Relaxed structures from a DFT study of interstitial Mo inside the layer in free-standing monolayer MoS2 (2H) under 4% biaxial tension

They can include metastable forms and reference structures, such as a clean host or a free molecule. Learned potentials proposed many of the starting structures, and made any amorphous part.

A slab (Mo37S72, charge +2), relaxed in r2SCAN+rVV10:
109
Lattice="19.7951 0 0 -9.8976 17.1431 0 0 0 19" pbc="T T F"
S -0.003 2.253 7.879
S -7.946 16.012 7.877
S 7.941 16.013 7.878
S 3.326 1.92 8.002
S 6.621 1.916 7.977
S 9.895 1.911 7.975
S 13.168 1.916 7.977
S 16.463 1.92 8.002
S 4.97 4.775 7.978
S 8.254 4.764 7.975
S 11.536 4.765 7.975
S 14.819 4.775 7.977
S -1.694 4.855 7.986
S 1.688 4.855 7.986
S -3.313 7.643 7.972
S 3.307 7.643 7.972
S 6.602 7.612 7.976
S 9.894 7.607 7.975
S 13.187 7.612 7.975
S -0.003 7.652 7.971
S 8.244 10.445 7.977
S 11.545 10.445 7.977
S -4.934 10.451 7.971
S -1.647 10.476 7.973
S 1.642 10.476 7.974
S 4.928 10.451 7.972
S -6.539 13.247 7.985
S 6.533 13.247 7.986
S -3.271 13.313 7.97
S -0.003 13.325 7.973
S 3.266 13.313 7.971
S 9.894 13.296 8.002
S -4.848 16.176 7.985
S -1.624 16.185 7.971
S 1.618 16.184 7.972
S 4.843 16.177 7.986
Mo 9.896 17.14 8.42
Mo 6.655 0.005 9.498
Mo 9.895 0.001 9.497
Mo 13.134 0.005 9.498
Mo 4.973 2.87 9.499
Mo 8.257 2.865 9.498
Mo 11.532 2.865 9.498
Mo 14.816 2.87 9.499
Mo -1.685 2.968 9.5
Mo 1.679 2.969 9.5
Mo 6.611 5.717 9.498
Mo 9.895 5.712 9.497
Mo 13.179 5.718 9.498
Mo -0.003 5.774 9.499
Mo 3.332 5.76 9.498
Mo 16.457 5.76 9.498
Mo -1.654 8.585 9.497
Mo 1.649 8.585 9.497
Mo 4.949 8.567 9.497
Mo 8.248 8.553 9.497
Mo 11.542 8.553 9.497
Mo 14.84 8.567 9.497
Mo -3.289 11.416 9.497
Mo -0.003 11.426 9.497
Mo 3.283 11.416 9.497
Mo 6.572 11.371 9.498
Mo 9.895 11.395 9.498
Mo 13.217 11.371 9.498
Mo -8.168 14.198 9.499
Mo 8.162 14.198 9.5
Mo -4.897 14.252 9.498
Mo -1.637 14.277 9.497
Mo 1.631 14.277 9.497
Mo 4.892 14.252 9.498
Mo -6.486 17.111 9.5
Mo 6.481 17.112 9.5
Mo 9.896 17.139 10.583
S 3.328 1.919 10.997
S 6.622 1.915 11.019
S 9.895 1.91 11.019
S 13.167 1.916 11.019
S 16.462 1.92 10.997
S 4.971 4.775 11.019
S 8.254 4.765 11.02
S 11.535 4.765 11.02
S 14.818 4.776 11.019
S -1.694 4.857 11.012
S 1.689 4.856 11.012
S -3.313 7.645 11.023
S 3.308 7.644 11.024
S 6.603 7.612 11.02
S 9.895 7.606 11.02
S 13.187 7.613 11.019
S -0.003 7.653 11.024
S 8.244 10.444 11.019
S 11.546 10.444 11.019
S -4.933 10.451 11.023
S -1.647 10.477 11.02
S 1.642 10.477 11.021
S 4.928 10.45 11.023
S -6.538 13.246 11.011
S 6.532 13.246 11.012
S -3.27 13.313 11.024
S -0.003 13.325 11.02
S 3.264 13.313 11.024
S 9.895 13.295 10.996
S -4.847 16.175 11.012
S -1.623 16.184 11.023
S 1.617 16.184 11.023
S 4.841 16.176 11.012
S -0.003 2.254 11.122
S -7.944 16.011 11.123
S 7.94 16.012 11.123

A slab (Mo37S72, charge +1, net moment 1 μB), relaxed in r2SCAN+rVV10:
109
Lattice="19.7951 0 0 -9.8976 17.1431 0 0 0 19" pbc="T T F"
S 0 2.252 7.865
S -7.946 16.016 7.866
S 7.948 16.017 7.865
S 3.33 1.922 8.002
S 6.623 1.914 7.98
S 9.898 1.91 7.978
S 13.173 1.914 7.979
S 16.466 1.922 8.001
S 4.969 4.777 7.98
S 8.256 4.766 7.977
S 11.54 4.766 7.977
S 14.827 4.778 7.979
S -1.686 4.852 7.983
S 1.687 4.852 7.983
S -3.307 7.646 7.973
S 3.308 7.646 7.973
S 6.604 7.616 7.978
S 9.898 7.611 7.978
S 13.192 7.616 7.978
S 0 7.653 7.974
S -4.929 10.455 7.974
S -1.644 10.479 7.975
S 1.644 10.479 7.975
S 4.93 10.455 7.973
S 8.245 10.451 7.98
S 11.552 10.451 7.98
S -6.538 13.256 7.984
S -3.27 13.316 7.974
S 0 13.327 7.975
S 3.27 13.316 7.974
S 6.539 13.256 7.983
S 9.898 13.298 8.002
S -4.851 16.177 7.984
S -1.622 16.184 7.974
S 1.623 16.184 7.973
S 4.852 16.177 7.983
Mo 0.001 0 8.421
Mo 6.655 0.001 9.499
Mo 9.898 0.001 9.499
Mo 13.141 0 9.499
Mo 4.976 2.872 9.499
Mo 8.259 2.865 9.499
Mo 11.537 2.865 9.498
Mo 14.82 2.872 9.499
Mo -1.69 2.967 9.499
Mo 1.691 2.967 9.499
Mo 6.612 5.719 9.499
Mo 9.898 5.714 9.499
Mo 13.185 5.719 9.498
Mo -3.328 5.763 9.499
Mo 0.001 5.773 9.499
Mo 3.329 5.763 9.499
Mo -4.949 8.571 9.499
Mo -1.651 8.588 9.499
Mo 1.652 8.588 9.499
Mo 4.95 8.571 9.499
Mo 8.251 8.558 9.499
Mo 11.546 8.558 9.499
Mo -6.57 11.379 9.499
Mo -3.285 11.419 9.499
Mo 0 11.428 9.499
Mo 3.286 11.418 9.499
Mo 6.571 11.379 9.499
Mo 9.898 11.397 9.499
Mo -8.172 14.195 9.5
Mo 8.173 14.195 9.499
Mo -4.897 14.256 9.499
Mo -1.634 14.279 9.499
Mo 1.635 14.279 9.499
Mo 4.898 14.256 9.499
Mo -6.482 17.123 9.5
Mo 6.483 17.123 9.499
Mo 0.001 0 10.583
S 3.33 1.923 10.997
S 6.623 1.914 11.018
S 9.898 1.911 11.019
S 13.173 1.914 11.018
S 16.465 1.922 10.996
S 4.97 4.778 11.018
S 8.256 4.766 11.02
S 11.54 4.766 11.02
S 14.827 4.778 11.018
S -1.686 4.853 11.015
S 1.687 4.853 11.015
S -3.307 7.646 11.024
S 3.308 7.646 11.024
S 6.604 7.616 11.019
S 9.898 7.61 11.02
S 13.192 7.616 11.019
S 0 7.653 11.024
S -4.929 10.455 11.024
S -1.643 10.479 11.022
S 1.644 10.479 11.022
S 4.93 10.455 11.024
S 8.245 10.45 11.018
S 11.551 10.45 11.018
S -6.538 13.256 11.015
S -3.269 13.316 11.024
S 0.001 13.327 11.022
S 3.27 13.316 11.023
S 6.539 13.256 11.015
S 9.898 13.298 10.997
S -4.851 16.177 11.015
S -1.621 16.184 11.024
S 1.623 16.184 11.024
S 4.852 16.177 11.015
S 0 2.253 11.134
S -7.946 16.016 11.135
S 7.947 16.017 11.133

A slab (Mo37S72, charge +1, net moment 1 μB), relaxed in HSE06:
109
Lattice="19.6581 0 0 -9.829 17.0244 0 0 0 19" pbc="T T F"
S 0.001 2.25 7.874
S -7.88 15.9 7.872
S 7.884 15.901 7.874
S 3.312 1.912 8.011
S 6.58 1.902 7.99
S 9.831 1.898 7.989
S 13.082 1.901 7.991
S 16.349 1.912 8.013
S 4.937 4.747 7.99
S 8.2 4.734 7.989
S 11.461 4.734 7.989
S 14.725 4.747 7.991
S -1.674 4.821 7.993
S 1.677 4.821 7.993
S -3.282 7.594 7.984
S 0.002 7.601 7.985
S 3.286 7.594 7.984
S 6.559 7.564 7.99
S 9.831 7.558 7.989
S 13.102 7.564 7.989
S -4.893 10.383 7.983
S -1.63 10.407 7.985
S 1.635 10.407 7.986
S 4.897 10.383 7.984
S 8.188 10.377 7.99
S 11.474 10.377 7.989
S -6.49 13.163 7.991
S -3.245 13.224 7.983
S 0.002 13.235 7.985
S 3.249 13.224 7.984
S 6.494 13.163 7.993
S 9.83 13.202 8.011
S -4.814 16.066 7.991
S -1.608 16.072 7.983
S 1.613 16.072 7.984
S 4.818 16.066 7.993
Mo 0.002 0.001 8.434
Mo 6.611 0 9.5
Mo 9.831 0 9.501
Mo 13.05 0 9.502
Mo 8.204 2.846 9.501
Mo 11.458 2.846 9.502
Mo -1.678 2.95 9.502
Mo 1.681 2.95 9.501
Mo 4.944 2.854 9.501
Mo 14.717 2.854 9.502
Mo -3.303 5.725 9.502
Mo 0.002 5.735 9.502
Mo 3.306 5.725 9.502
Mo 6.567 5.68 9.502
Mo 9.831 5.675 9.502
Mo 13.094 5.68 9.502
Mo -4.912 8.513 9.501
Mo -1.638 8.53 9.501
Mo 1.641 8.53 9.502
Mo 4.916 8.513 9.502
Mo 8.194 8.499 9.502
Mo 11.467 8.499 9.501
Mo -6.522 11.301 9.5
Mo -3.26 11.34 9.5
Mo 0.002 11.35 9.501
Mo 3.264 11.34 9.501
Mo 6.526 11.301 9.502
Mo 9.831 11.317 9.501
Mo -8.113 14.096 9.499
Mo 8.116 14.096 9.501
Mo -4.861 14.158 9.499
Mo -1.621 14.18 9.5
Mo 1.625 14.18 9.501
Mo 4.865 14.158 9.501
Mo -6.433 17.004 9.499
Mo 6.437 17.005 9.502
Mo 0.003 0.001 10.566
S 3.312 1.911 10.99
S 6.58 1.901 11.012
S 9.831 1.897 11.013
S 13.082 1.901 11.013
S 16.349 1.912 10.991
S 4.937 4.746 11.013
S 8.2 4.733 11.015
S 11.461 4.734 11.015
S 14.725 4.747 11.013
S -1.674 4.821 11.01
S 1.677 4.821 11.01
S -3.283 7.595 11.019
S 0.002 7.601 11.018
S 3.286 7.594 11.019
S 6.559 7.564 11.014
S 9.831 7.558 11.015
S 13.103 7.564 11.013
S -4.893 10.384 11.018
S -1.631 10.408 11.016
S 1.634 10.408 11.017
S 4.897 10.384 11.019
S 8.188 10.378 11.013
S 11.474 10.378 11.012
S -6.49 13.163 11.008
S -3.245 13.225 11.016
S 0.001 13.235 11.016
S 3.249 13.225 11.018
S 6.494 13.163 11.01
S 9.832 13.202 10.989
S -4.815 16.065 11.008
S -1.609 16.072 11.018
S 1.612 16.072 11.019
S 4.818 16.065 11.01
S 0.002 2.249 11.128
S -7.879 15.9 11.127
S 7.885 15.901 11.128

A slab (Mo37S72), relaxed in HSE06:
109
Lattice="19.6581 0 0 -9.829 17.0244 0 0 0 19" pbc="T T F"
S 0 2.24 7.856
S -7.888 15.902 7.856
S 7.893 15.905 7.859
S 3.315 1.913 8.01
S 6.579 1.897 7.992
S 9.831 1.895 7.992
S 13.082 1.897 7.994
S 16.345 1.914 8.011
S 4.933 4.748 7.992
S 8.198 4.733 7.991
S 11.462 4.733 7.991
S 14.728 4.748 7.993
S -1.672 4.813 7.992
S 1.674 4.812 7.991
S -3.28 7.594 7.985
S 0.002 7.597 7.987
S 3.283 7.594 7.986
S 6.557 7.565 7.992
S 9.83 7.559 7.991
S 13.104 7.565 7.992
S -4.892 10.386 7.985
S -1.63 10.408 7.987
S 1.634 10.408 7.988
S 4.895 10.386 7.987
S 8.184 10.38 7.995
S 11.476 10.38 7.994
S -6.498 13.169 7.992
S -3.248 13.226 7.987
S 0.002 13.234 7.987
S 3.252 13.226 7.989
S 6.501 13.17 7.995
S 9.83 13.197 8.013
S -4.823 16.067 7.991
S -1.609 16.069 7.985
S 1.615 16.069 7.986
S 4.828 16.068 7.994
Mo 0.004 0.001 8.431
Mo 8.202 2.844 9.502
Mo 11.458 2.844 9.502
Mo -1.693 2.943 9.5
Mo 1.694 2.943 9.499
Mo 4.943 2.853 9.5
Mo 14.717 2.854 9.502
Mo -3.297 5.725 9.501
Mo 0.001 5.727 9.501
Mo 3.299 5.725 9.501
Mo 6.565 5.68 9.502
Mo 9.83 5.675 9.502
Mo 13.096 5.681 9.502
Mo -4.91 8.514 9.502
Mo -1.638 8.53 9.502
Mo 1.641 8.53 9.502
Mo 4.913 8.514 9.503
Mo 8.193 8.5 9.503
Mo 11.468 8.5 9.503
Mo -6.519 11.305 9.502
Mo -3.26 11.34 9.501
Mo 0.002 11.35 9.502
Mo 3.263 11.34 9.503
Mo 6.522 11.306 9.504
Mo 9.831 11.317 9.503
Mo -8.126 14.086 9.502
Mo 8.13 14.087 9.503
Mo -4.868 14.161 9.501
Mo -1.621 14.179 9.502
Mo 1.624 14.179 9.503
Mo 4.872 14.162 9.503
Mo -6.432 17.019 9.5
Mo -3.22 17.019 9.501
Mo 0.002 17.021 9.502
Mo 3.224 17.019 9.503
Mo 6.436 17.021 9.502
Mo 0.005 0.001 10.567
S 3.314 1.913 10.989
S 6.578 1.897 11.01
S 9.83 1.895 11.012
S 13.083 1.898 11.011
S 16.347 1.914 10.991
S 4.932 4.747 11.01
S 8.198 4.732 11.013
S 11.462 4.733 11.014
S 14.728 4.748 11.011
S -1.672 4.812 11.01
S 1.674 4.811 11.009
S -3.28 7.594 11.018
S 0.001 7.596 11.016
S 3.282 7.593 11.019
S 6.556 7.564 11.013
S 9.83 7.559 11.014
S 13.104 7.565 11.013
S -4.891 10.386 11.018
S -1.63 10.408 11.017
S 1.633 10.407 11.018
S 4.895 10.386 11.02
S 8.185 10.38 11.012
S 11.477 10.38 11.011
S -6.497 13.17 11.01
S -3.249 13.226 11.015
S 0.001 13.234 11.017
S 3.252 13.227 11.018
S 6.501 13.171 11.012
S 9.831 13.198 10.992
S -4.824 16.068 11.009
S -1.61 16.069 11.018
S 1.614 16.07 11.019
S 4.829 16.069 11.012
S 0.001 2.24 11.143
S -7.886 15.905 11.143
S 7.894 15.908 11.144

A slab (Mo37S72, charge -1, net moment 1 μB), relaxed in r2SCAN+rVV10:
109
Lattice="19.7951 0 0 -9.8976 17.1431 0 0 0 19" pbc="T T F"
S -0.002 2.244 7.859
S -7.954 16.017 7.86
S 7.95 16.017 7.859
S 3.334 1.923 8.002
S 6.62 1.909 7.986
S 9.895 1.905 7.985
S 13.171 1.909 7.985
S 16.456 1.924 8.001
S -1.686 4.845 7.985
S 1.681 4.844 7.985
S 4.964 4.776 7.986
S 8.252 4.764 7.984
S 11.538 4.764 7.984
S 14.826 4.777 7.985
S -3.308 7.645 7.979
S -0.003 7.649 7.981
S 3.303 7.644 7.979
S 6.599 7.615 7.985
S 9.895 7.609 7.985
S 13.191 7.616 7.985
S -4.931 10.455 7.981
S -1.645 10.478 7.982
S 1.64 10.478 7.981
S 4.926 10.455 7.98
S 8.24 10.451 7.987
S 11.551 10.451 7.987
S -6.544 13.259 7.988
S -3.274 13.315 7.982
S -0.003 13.323 7.982
S 3.269 13.315 7.981
S 6.539 13.259 7.987
S 9.895 13.289 8.003
S -4.86 16.175 7.987
S -1.625 16.18 7.98
S 1.62 16.18 7.98
S 4.855 16.175 7.986
Mo 9.896 17.14 8.42
Mo 3.421 -0.002 9.501
Mo 16.37 -0.001 9.499
Mo 4.974 2.871 9.501
Mo 8.256 2.862 9.501
Mo 11.534 2.862 9.501
Mo 14.816 2.871 9.5
Mo 1.71 2.961 9.499
Mo 18.08 2.962 9.499
Mo 6.607 5.718 9.501
Mo 9.895 5.712 9.501
Mo 13.183 5.718 9.501
Mo -3.325 5.76 9.5
Mo -0.002 5.767 9.5
Mo 3.32 5.76 9.5
Mo -1.652 8.587 9.501
Mo 1.647 8.587 9.501
Mo 4.945 8.57 9.501
Mo 8.246 8.557 9.502
Mo 11.544 8.557 9.502
Mo 14.845 8.57 9.502
Mo -6.571 11.382 9.502
Mo -3.287 11.417 9.502
Mo -0.003 11.426 9.502
Mo 3.281 11.417 9.502
Mo 6.566 11.382 9.501
Mo 9.895 11.395 9.502
Mo 8.184 14.176 9.501
Mo 11.606 14.176 9.501
Mo -4.903 14.256 9.502
Mo -1.637 14.275 9.502
Mo 1.632 14.275 9.502
Mo 4.898 14.256 9.501
Mo -3.248 17.137 9.502
Mo -0.002 17.139 9.502
Mo 3.243 17.137 9.5
Mo 9.895 17.14 10.579
S 3.333 1.924 10.998
S 6.619 1.909 11.016
S 9.895 1.906 11.018
S 13.172 1.909 11.015
S 16.457 1.924 10.997
S -1.686 4.844 11.014
S 1.681 4.844 11.014
S 4.963 4.776 11.016
S 8.252 4.764 11.019
S 11.538 4.763 11.018
S 14.827 4.776 11.015
S -3.308 7.643 11.023
S -0.002 7.647 11.021
S 3.303 7.643 11.023
S 6.598 7.615 11.018
S 9.895 7.609 11.019
S 13.192 7.615 11.018
S -4.931 10.455 11.024
S -1.645 10.478 11.023
S 1.64 10.478 11.022
S 4.926 10.455 11.023
S 8.239 10.451 11.017
S 11.55 10.451 11.017
S -6.545 13.259 11.016
S -3.275 13.316 11.023
S -0.002 13.323 11.023
S 3.27 13.315 11.022
S 6.54 13.26 11.015
S 9.895 13.29 11
S -4.861 16.176 11.016
S -1.625 16.181 11.024
S 1.621 16.181 11.023
S 4.856 16.176 11.014
S -0.003 2.244 11.14
S -7.954 16.018 11.141
S 7.949 16.018 11.14

A slab (Mo37S72, charge -1, net moment 3 μB), relaxed in r2SCAN+rVV10:
109
Lattice="19.7951 0 0 -9.8976 17.1431 0 0 0 19" pbc="T T F"
S 7.895 16.011 7.848
S 0.001 2.158 7.91
S -7.9 16.014 7.851
S 3.338 1.913 8.005
S 6.627 1.911 7.983
S 9.898 1.908 7.983
S 13.169 1.911 7.983
S 16.459 1.912 8.006
S -1.676 4.837 7.985
S 1.678 4.837 7.985
S 4.966 4.773 7.985
S 8.256 4.768 7.983
S 11.54 4.768 7.983
S 14.83 4.773 7.985
S -3.304 7.637 7.978
S 0 7.644 7.977
S 3.304 7.637 7.978
S 6.603 7.619 7.984
S 9.898 7.618 7.983
S 13.193 7.619 7.984
S 4.924 10.45 7.978
S -4.924 10.45 7.978
S -1.64 10.47 7.978
S 1.64 10.47 7.978
S 8.245 10.464 7.986
S 11.55 10.465 7.986
S -6.517 13.254 7.984
S -3.257 13.306 7.975
S 0 13.315 7.978
S 3.257 13.305 7.975
S 6.517 13.253 7.984
S 9.897 13.329 8.01
S -4.829 16.168 7.987
S -1.614 16.176 7.976
S 1.615 16.176 7.976
S 4.829 16.167 7.987
Mo 9.894 17.042 8.403
Mo 4.981 2.867 9.5
Mo 8.261 2.865 9.5
Mo 11.535 2.865 9.5
Mo 14.815 2.866 9.5
Mo -1.698 2.96 9.499
Mo 1.7 2.96 9.499
Mo 6.61 5.72 9.5
Mo 9.898 5.719 9.5
Mo 13.186 5.72 9.5
Mo -3.32 5.754 9.5
Mo 0 5.766 9.5
Mo 3.321 5.754 9.5
Mo -4.945 8.567 9.5
Mo -1.648 8.581 9.5
Mo 1.649 8.581 9.5
Mo 4.945 8.567 9.5
Mo 8.25 8.566 9.5
Mo 11.546 8.566 9.5
Mo -6.562 11.382 9.5
Mo -3.277 11.411 9.5
Mo 0 11.419 9.5
Mo 3.277 11.411 9.5
Mo 6.562 11.381 9.5
Mo 9.898 11.417 9.5
Mo -8.139 14.203 9.5
Mo -4.876 14.245 9.5
Mo 4.876 14.245 9.5
Mo 8.139 14.203 9.5
Mo -1.628 14.269 9.5
Mo 1.628 14.269 9.5
Mo -6.456 17.115 9.499
Mo -3.228 17.138 9.5
Mo 0 17.138 9.5
Mo 3.228 17.138 9.5
Mo 6.457 17.113 9.5
Mo 9.894 17.04 10.596
S 3.337 1.912 10.994
S 6.627 1.911 11.016
S 9.898 1.908 11.017
S 13.169 1.911 11.017
S 16.459 1.911 10.994
S -1.676 4.837 11.014
S 1.678 4.837 11.014
S 4.966 4.773 11.015
S 8.256 4.768 11.017
S 11.54 4.768 11.017
S 14.83 4.773 11.015
S -3.304 7.637 11.022
S 0 7.644 11.022
S 3.304 7.637 11.022
S 6.603 7.619 11.017
S 9.898 7.618 11.017
S 13.193 7.619 11.017
S 4.924 10.45 11.022
S -4.924 10.45 11.022
S -1.64 10.47 11.022
S 1.64 10.47 11.022
S 8.245 10.464 11.015
S 11.55 10.465 11.014
S -6.517 13.254 11.016
S -3.257 13.306 11.024
S 0 13.315 11.022
S 3.257 13.305 11.025
S 6.517 13.253 11.016
S 9.897 13.33 10.99
S -4.829 16.168 11.012
S -1.615 16.176 11.024
S 1.615 16.176 11.024
S 4.829 16.167 11.013
S 0.001 2.156 11.089
S -7.899 16.014 11.148
S 7.895 16.011 11.152

A slab (Mo37S72, charge -2), relaxed in r2SCAN+rVV10:
109
Lattice="19.7951 0 0 -9.8976 17.1431 0 0 0 19" pbc="T T F"
S -0.004 2.243 7.868
S -7.956 16.015 7.867
S 7.947 16.015 7.867
S 3.336 1.924 8.001
S 6.617 1.908 7.987
S 9.893 1.903 7.985
S 13.17 1.908 7.987
S 16.451 1.924 8.001
S -1.687 4.843 7.988
S 1.679 4.843 7.988
S 4.962 4.774 7.987
S 8.251 4.762 7.984
S 11.536 4.762 7.984
S 14.824 4.774 7.987
S -3.31 7.642 7.981
S -0.004 7.646 7.981
S 3.302 7.642 7.981
S 6.596 7.614 7.985
S 9.893 7.606 7.984
S 13.191 7.614 7.985
S 8.238 10.448 7.986
S 11.548 10.448 7.986
S -4.933 10.452 7.98
S -1.646 10.476 7.981
S 1.638 10.476 7.982
S 4.925 10.452 7.981
S -6.545 13.257 7.987
S -3.276 13.313 7.981
S -0.004 13.32 7.981
S 3.268 13.313 7.981
S 6.537 13.257 7.988
S 9.893 13.282 8
S -4.862 16.173 7.988
S -1.627 16.179 7.98
S 1.619 16.179 7.981
S 4.854 16.173 7.988
Mo 9.893 17.139 8.421
Mo 3.425 0.007 9.5
Mo 16.362 0.007 9.5
Mo 4.972 2.869 9.5
Mo 8.254 2.859 9.499
Mo 11.532 2.859 9.5
Mo 14.814 2.869 9.5
Mo 1.72 2.96 9.5
Mo 18.067 2.96 9.5
Mo 6.605 5.716 9.499
Mo 9.893 5.71 9.499
Mo 13.182 5.716 9.5
Mo -0.004 5.768 9.5
Mo 3.319 5.757 9.5
Mo 16.468 5.757 9.5
Mo -1.653 8.585 9.5
Mo 1.644 8.585 9.5
Mo 4.944 8.568 9.5
Mo 8.244 8.555 9.499
Mo 11.543 8.555 9.499
Mo 14.843 8.568 9.499
Mo -3.288 11.417 9.499
Mo -0.004 11.424 9.499
Mo 3.28 11.417 9.499
Mo 6.565 11.38 9.5
Mo 9.893 11.392 9.499
Mo 13.221 11.38 9.499
Mo 8.188 14.163 9.5
Mo 11.599 14.163 9.5
Mo -4.903 14.252 9.499
Mo -1.639 14.272 9.499
Mo 1.631 14.272 9.499
Mo 4.894 14.252 9.5
Mo -3.251 17.136 9.499
Mo -0.004 17.138 9.499
Mo 3.243 17.136 9.5
Mo 9.893 17.138 10.578
S 3.336 1.924 10.999
S 6.617 1.908 11.013
S 9.893 1.903 11.014
S 13.169 1.908 11.013
S 16.451 1.924 10.999
S -1.688 4.844 11.012
S 1.679 4.843 11.012
S 4.963 4.774 11.013
S 8.251 4.762 11.014
S 11.536 4.762 11.014
S 14.824 4.774 11.013
S -3.31 7.642 11.019
S -0.004 7.647 11.018
S 3.302 7.642 11.019
S 6.596 7.614 11.014
S 9.893 7.606 11.014
S 13.19 7.614 11.014
S 8.239 10.448 11.012
S 11.548 10.448 11.012
S -4.933 10.452 11.018
S -1.646 10.477 11.017
S 1.638 10.477 11.017
S 4.925 10.452 11.018
S -6.545 13.257 11.012
S -3.276 13.313 11.018
S -0.004 13.32 11.017
S 3.268 13.313 11.018
S 6.537 13.257 11.012
S 9.893 13.282 10.999
S -4.862 16.172 11.012
S -1.627 16.179 11.018
S 1.618 16.179 11.018
S 4.853 16.173 11.012
S -0.004 2.242 11.133
S -7.956 16.015 11.133
S 7.948 16.015 11.133

A slab (Mo37S72, charge -2), relaxed in r2SCAN+rVV10:
109
Lattice="19.7951 0 0 -9.8976 17.1431 0 0 0 19" pbc="T T F"
S 7.904 15.992 7.648
S 13.173 1.91 7.925
S 16.507 1.958 7.933
S 11.516 4.753 7.932
S 14.827 4.767 7.915
S -3.299 7.646 7.889
S 9.875 7.596 7.932
S 13.178 7.608 7.905
S 0.011 7.672 7.92
S 3.309 7.65 7.949
S -4.925 10.462 7.889
S -1.625 10.49 7.894
S 1.661 10.493 7.909
S 4.94 10.463 7.92
S 8.241 10.452 7.924
S 11.543 10.456 7.914
S -3.247 13.316 7.92
S 0.021 13.334 7.909
S 3.281 13.322 7.901
S 6.54 13.258 7.886
S 9.95 13.316 7.933
S -1.617 16.183 7.949
S 1.635 16.189 7.92
S 4.855 16.177 7.886
S 6.545 1.892 8.035
S 9.865 1.906 7.958
S 4.911 4.721 8.035
S 8.209 4.739 7.978
S -1.65 4.831 7.955
S 1.657 4.854 7.997
S 6.584 7.589 7.958
S -6.538 13.298 7.955
S -4.864 16.15 7.997
S 0.021 2.073 8.101
S -8.091 16.124 8.101
S 3.224 1.86 8.187
Mo 9.66 17.005 9.042
Mo 14.829 2.862 9.433
Mo 13.179 5.714 9.431
Mo -3.329 5.775 9.424
Mo -4.949 8.571 9.408
Mo -1.651 8.61 9.42
Mo 1.654 8.625 9.448
Mo 11.538 8.556 9.431
Mo -6.56 11.371 9.424
Mo -3.266 11.408 9.42
Mo 0.017 11.438 9.427
Mo 3.297 11.436 9.434
Mo 6.577 11.404 9.434
Mo 9.894 11.41 9.433
Mo 8.185 14.228 9.357
Mo -1.601 14.262 9.448
Mo 1.656 14.28 9.434
Mo 4.917 14.267 9.41
Mo 3.268 17.136 9.434
Mo 6.518 17.116 9.357
Mo 8.234 2.844 9.504
Mo 11.533 2.856 9.453
Mo -1.7 2.989 9.521
Mo 6.581 5.707 9.504
Mo 9.881 5.704 9.463
Mo -0.003 5.831 9.481
Mo 3.292 5.804 9.513
Mo 4.949 8.594 9.462
Mo 8.24 8.559 9.453
Mo -8.158 14.175 9.52
Mo -4.849 14.224 9.481
Mo -3.224 17.091 9.513
Mo 0.02 17.131 9.462
Mo 4.91 2.834 9.584
Mo 1.627 3.138 9.689
Mo -6.366 16.982 9.689
Mo 0.984 0.568 10.701
S 8.254 16.193 10.775
S 16.466 1.878 10.933
S 14.83 4.774 10.941
S 13.196 7.618 10.937
S -3.314 7.661 10.935
S -4.92 10.441 10.935
S -1.633 10.485 10.944
S 11.55 10.455 10.941
S 6.579 13.322 10.922
S 9.86 13.32 10.933
S 4.93 16.179 10.922
S 6.615 1.873 11.042
S 9.91 1.894 10.988
S 13.191 1.903 10.955
S 4.93 4.791 11.042
S 8.245 4.76 11.004
S 11.544 4.762 10.965
S -1.722 4.919 10.977
S 6.596 7.634 10.988
S 9.897 7.616 10.965
S -0.018 7.723 10.973
S 3.303 7.714 10.996
S 1.654 10.512 10.961
S 4.942 10.495 10.968
S 8.244 10.471 10.955
S -6.498 13.191 10.977
S -3.217 13.264 10.973
S 0.034 13.318 10.961
S 3.301 13.334 10.951
S -1.565 16.146 10.996
S 1.663 16.175 10.968
S 3.236 1.867 11.135
S 1.653 5.046 11.097
S -4.701 16.05 11.097
S -0.075 2.541 11.352
S -7.734 15.806 11.352
